Relaxed structures: Pm-3m YMg(100) on P-4m2 Ga2AsP(100) [zincblende (110)]

3 cells of YMg(100) on 2 of Ga2AsP(100), with [010] along [010]; the film is strained by +2.9% and −2.5% in the plane and −0.1% along its normal. The learned potential PET-MAD placed the film on the substrate, for up to three pairs of terminations. DFT then relaxed up to 6 Å on each side of the interface, with the rest of the substrate held and the rest of the film rigid, and the same atoms of each slab alone.

The interface (12 As, 24 Ga, 12 Mg, 12 P and 12 Y atoms), relaxed in r2SCAN+rVV10:
72
Lattice="3.9122 0 0 0 11.1223 0 0 0 50.4" pbc="T T F"
As 0 0.17 6.605
As 0 5.731 6.605
Ga 1.956 4.547 7.34
Ga 1.956 10.108 7.34
Ga 0.007 1.435 8.727
Ga 0.007 6.996 8.727
P 1.962 2.784 8.874
P 1.962 8.345 8.874
As 0.004 0.038 10.766
Ga 1.96 4.15 10.824
As 0.004 5.599 10.766
Ga 1.96 9.711 10.824
Ga 0 1.439 12.751
P 1.956 2.781 12.751
Ga 0 7 12.751
P 1.956 8.342 12.751
As 0 0 14.708
Ga 1.956 4.122 14.708
As 0 5.561 14.708
Ga 1.956 9.683 14.708
Ga 0 1.439 16.664
P 1.956 2.781 16.664
Ga 0 7 16.664
P 1.956 8.342 16.664
As 0 0 18.62
Ga 1.956 4.122 18.62
As 0 5.561 18.62
Ga 1.956 9.683 18.62
Ga 0 1.439 20.576
P 1.956 2.781 20.576
Ga 0 7 20.576
P 1.956 8.342 20.576
As 0 0 22.532
Ga 1.956 4.122 22.532
As 0 5.561 22.532
Ga 1.956 9.683 22.532
P 1.954 2.709 24.388
Ga 3.91 1.387 24.531
Ga 3.91 6.993 24.547
P 1.954 8.35 24.497
Ga 1.954 4.113 26.203
Ga 1.953 9.719 26.435
As 3.909 0.049 26.572
As 3.91 5.588 26.559
P 1.952 2.855 28.19
P 1.951 8.469 28.427
Ga 3.908 1.464 28.657
Y 1.951 5.792 28.893
Ga 3.907 8.065 29.819
Y 1.95 10.436 30.352
Y 1.95 3.01 30.815
Mg 3.906 5.533 31.786
Mg 3.906 8.814 32.427
Mg 3.906 1.117 32.518
Y 1.949 3.311 34.176
Y 1.949 6.895 34.321
Y 1.949 10.596 34.368
Mg 3.905 1.365 36.216
Mg 3.905 5.072 36.216
Mg 3.905 8.78 36.216
Y 1.949 3.218 38.115
Y 1.949 6.926 38.115
Y 1.949 10.633 38.115
Mg 3.906 1.364 39.982
Mg 3.906 5.072 39.982
Mg 3.906 8.779 39.982
Y 1.947 3.219 41.887
Y 1.947 6.926 41.887
Y 1.947 10.633 41.887
Mg 3.905 1.365 43.823
Mg 3.905 5.072 43.823
Mg 3.905 8.779 43.823

The strained slab of Pm-3m YMg(100) alone (12 Mg and 12 Y atoms), relaxed in r2SCAN+rVV10:
24
Lattice="3.9122 0 0 0 11.1223 0 0 0 26.88" pbc="T T F"
Y 1.947 3.215 6.801
Y 1.948 6.922 6.801
Y 1.947 10.629 6.801
Mg 3.903 1.36 8.612
Mg 3.904 5.067 8.609
Mg 3.904 8.776 8.611
Y 1.948 3.214 10.496
Y 1.948 6.921 10.495
Y 1.948 10.629 10.497
Mg 3.904 1.359 12.438
Mg 3.904 5.067 12.438
Mg 3.904 8.774 12.438
Y 1.948 3.213 14.336
Y 1.948 6.92 14.336
Y 1.948 10.628 14.336
Mg 3.905 1.359 16.203
Mg 3.905 5.066 16.203
Mg 3.905 8.774 16.203
Y 1.946 3.213 18.108
Y 1.946 6.921 18.108
Y 1.946 10.628 18.108
Mg 3.904 1.359 20.044
Mg 3.904 5.067 20.044
Mg 3.904 8.774 20.044

The interface (12 As, 24 Ga, 12 Mg, 12 P and 12 Y atoms), relaxed in r2SCAN+rVV10:
72
Lattice="3.9122 0 0 0 11.1223 0 0 0 50.4" pbc="T T F"
P 1.956 2.947 6.623
P 1.956 8.508 6.623
Ga 3.911 1.808 7.164
Ga 3.911 7.369 7.164
Ga 1.962 4.116 8.691
As 0.005 5.553 8.734
Ga 1.962 9.678 8.691
As 0.005 11.114 8.734
Ga 0.002 1.444 10.705
P 1.958 2.796 10.691
Ga 0.002 7.005 10.705
P 1.958 8.357 10.691
As 0 0 12.652
Ga 1.956 4.122 12.652
As 0 5.561 12.652
Ga 1.956 9.683 12.652
Ga 0 1.439 14.608
P 1.956 2.781 14.608
Ga 0 7 14.608
P 1.956 8.342 14.608
As 0 0 16.564
Ga 1.956 4.122 16.564
As 0 5.561 16.564
Ga 1.956 9.683 16.564
Ga 0 1.439 18.52
P 1.956 2.781 18.52
Ga 0 7 18.52
P 1.956 8.342 18.52
As 0 0 20.477
Ga 1.956 4.122 20.477
As 0 5.561 20.477
Ga 1.956 9.683 20.477
Ga 0 1.439 22.433
P 1.956 2.781 22.433
Ga 0 7 22.433
P 1.956 8.342 22.433
Ga 1.955 9.741 24.338
As 3.911 0.049 24.412
Ga 1.956 4.088 24.41
As 3.912 5.523 24.39
P 1.955 8.376 26.217
Ga 3.911 7.054 26.257
Ga 3.911 1.435 26.43
P 1.955 2.821 26.463
Ga 1.954 4.256 28.418
As 3.91 5.903 28.397
Ga 1.955 9.322 28.392
As 3.911 10.97 28.401
Y 1.954 1.447 29.69
Y 3.911 8.261 30.388
Y 3.911 4.502 30.763
Mg 1.955 10.25 32.356
Mg 1.955 6.523 32.521
Mg 1.956 2.729 32.662
Y 3.911 8.377 34.32
Y 3.912 0.884 34.35
Y 0 4.684 34.435
Mg 1.956 2.793 36.255
Mg 1.956 6.501 36.255
Mg 1.956 10.208 36.255
Y 3.912 0.94 38.153
Y 3.912 4.647 38.153
Y 3.912 8.354 38.153
Mg 1.957 2.793 40.02
Mg 1.957 6.5 40.02
Mg 1.957 10.208 40.02
Y 3.91 0.94 41.925
Y 3.91 4.647 41.925
Y 3.91 8.355 41.925
Mg 1.955 2.793 43.861
Mg 1.955 6.501 43.861
Mg 1.955 10.208 43.861

The interface (12 As, 24 Ga, 12 Mg, 12 P and 12 Y atoms), relaxed in r2SCAN+rVV10:
72
Lattice="3.9122 0 0 0 11.1223 0 0 0 50.4" pbc="T T F"
As 0 0.17 6.902
As 0 5.731 6.902
Ga 1.956 4.547 7.637
Ga 1.956 10.108 7.637
Ga 0.007 1.435 9.024
Ga 0.007 6.996 9.024
P 1.962 2.784 9.171
P 1.962 8.345 9.171
As 0.004 0.038 11.063
Ga 1.96 4.15 11.121
As 0.004 5.599 11.063
Ga 1.96 9.711 11.121
Ga 0 1.439 13.049
P 1.956 2.781 13.049
Ga 0 7 13.049
P 1.956 8.342 13.049
As 0 0 15.005
Ga 1.956 4.122 15.005
As 0 5.561 15.005
Ga 1.956 9.683 15.005
Ga 0 1.439 16.961
P 1.956 2.781 16.961
Ga 0 7 16.961
P 1.956 8.342 16.961
As 0 0 18.917
Ga 1.956 4.122 18.917
As 0 5.561 18.917
Ga 1.956 9.683 18.917
Ga 0 1.439 20.873
P 1.956 2.781 20.873
Ga 0 7 20.873
P 1.956 8.342 20.873
As 0 0 22.829
Ga 1.956 4.122 22.829
As 0 5.561 22.829
Ga 1.956 9.683 22.829
P 1.955 2.698 24.717
Ga 3.911 7.073 24.74
P 1.955 8.4 24.822
Ga 3.911 1.351 24.864
Ga 1.954 4.124 26.549
As 3.91 5.554 26.599
Ga 1.954 9.661 26.864
As 3.91 0.017 26.963
P 1.951 2.934 28.528
Ga 3.906 6.744 28.691
P 1.95 8.186 28.861
Ga 3.906 1.498 29.055
Mg 1.949 5.202 30.003
Mg 1.949 10.367 30.207
Mg 1.949 2.311 30.935
Y 3.905 7.873 31.438
Y 3.905 0.422 32.403
Y 3.905 4.376 32.508
Mg 1.948 9.543 33.936
Mg 1.948 6.342 34.047
Mg 1.948 2.375 34.184
Y 3.904 0.536 36.016
Y 3.904 4.244 36.016
Y 3.904 7.951 36.016
Mg 1.948 2.39 37.914
Mg 1.948 6.097 37.914
Mg 1.948 9.805 37.914
Y 3.901 0.539 39.803
Y 3.901 4.246 39.803
Y 3.901 7.954 39.803
Mg 1.948 2.393 41.693
Mg 1.948 6.101 41.693
Mg 1.948 9.808 41.693
Y 3.902 0.538 43.514
Y 3.902 4.246 43.514
Y 3.902 7.953 43.514

The strained slab of Pm-3m YMg(100) alone (12 Mg and 12 Y atoms), relaxed in r2SCAN+rVV10:
24
Lattice="3.9122 0 0 0 11.1223 0 0 0 26.88" pbc="T T F"
Mg 1.944 2.366 6.777
Mg 1.944 6.066 6.778
Mg 1.944 9.774 6.776
Y 3.9 0.508 8.762
Y 3.9 4.215 8.766
Y 3.9 7.923 8.763
Mg 1.945 2.36 10.681
Mg 1.945 6.07 10.681
Mg 1.945 9.777 10.68
Y 3.901 0.508 12.543
Y 3.901 4.215 12.543
Y 3.901 7.922 12.543
Mg 1.945 2.361 14.441
Mg 1.945 6.069 14.441
Mg 1.945 9.776 14.441
Y 3.897 0.51 16.329
Y 3.897 4.218 16.329
Y 3.897 7.925 16.329
Mg 1.945 2.364 18.219
Mg 1.945 6.072 18.219
Mg 1.945 9.779 18.219
Y 3.898 0.51 20.041
Y 3.898 4.217 20.041
Y 3.898 7.925 20.041
